Relaxed crystal structures

CeVB3 (P21/m), relaxed in r2SCAN:
{"group": "P2_1/m", "cell": {"a": 5.447, "b": 3.074, "c": 6.779, "beta": 105.9}, "sites": [["Ce", "2e", 0.1449, 0.25, 0.1818], ["V", "2e", 0.3216, 0.25, 0.7114], ["B", "2e", 0.569, 0.25, 0.0332], ["B", "2e", 0.587, 0.25, 0.5091], ["B", "2e", 0.9195, 0.25, 0.5055]]}

VCoB3 (Cmcm), relaxed in PBE:
{"group": "Cmcm", "cell": {"a": 3.008, "b": 17.47, "c": 2.977}, "sites": [["V", "4c", 0, 0.4256, 0.25], ["Co", "4c", 0, 0.7039, 0.25], ["B", "4c", 0, 0.025, 0.25], ["B", "4c", 0, 0.1246, 0.25], ["B", "4c", 0, 0.8208, 0.25]]}

NbVB3 (Cmcm), relaxed in r2SCAN:
{"group": "Cmcm", "cell": {"a": 3.199, "b": 18.775, "c": 3.052}, "sites": [["Nb", "4c", 0, 0.4274, 0.25], ["V", "4c", 0, 0.7054, 0.25], ["B", "4c", 0, 0.0242, 0.25], ["B", "4c", 0, 0.1221, 0.25], ["B", "4c", 0, 0.827, 0.25]]}

TiVB3 (Cmcm), relaxed in r2SCAN:
{"group": "Cmcm", "cell": {"a": 3.13, "b": 18.499, "c": 3.001}, "sites": [["Ti", "4c", 0, 0.4286, 0.25], ["V", "4c", 0, 0.7059, 0.25], ["B", "4c", 0, 0.0239, 0.25], ["B", "4c", 0, 0.1188, 0.25], ["B", "4c", 0, 0.8304, 0.25]]}

TiVB3 (Pmma), relaxed in r2SCAN:
{"group": "Pmma", "cell": {"a": 2.999, "b": 3.135, "c": 18.486}, "sites": [["Ti", "2f", 0.25, 0.5, 0.9286], ["Ti", "2f", 0.25, 0.5, 0.2139], ["V", "2f", 0.25, 0.5, 0.6517], ["V", "2e", 0.25, 0, 0.4371], ["B", "2e", 0.25, 0, 0.0238], ["B", "2e", 0.25, 0, 0.1185], ["B", "2e", 0.25, 0, 0.8337], ["B", "2e", 0.25, 0, 0.7386], ["B", "2e", 0.25, 0, 0.3122], ["B", "2f", 0.25, 0.5, 0.5271]]}

CeVGe3 (P63/mmc), relaxed in r2SCAN:
{"group": "P6_3/mmc", "cell": {"a": 6.181, "c": 5.647}, "sites": [["Ce", "2d", "1/3", "2/3", 0.75], ["V", "2a", 0, 0, 0], ["Ge", "6h", 0.195, 0.39, 0.25]]}
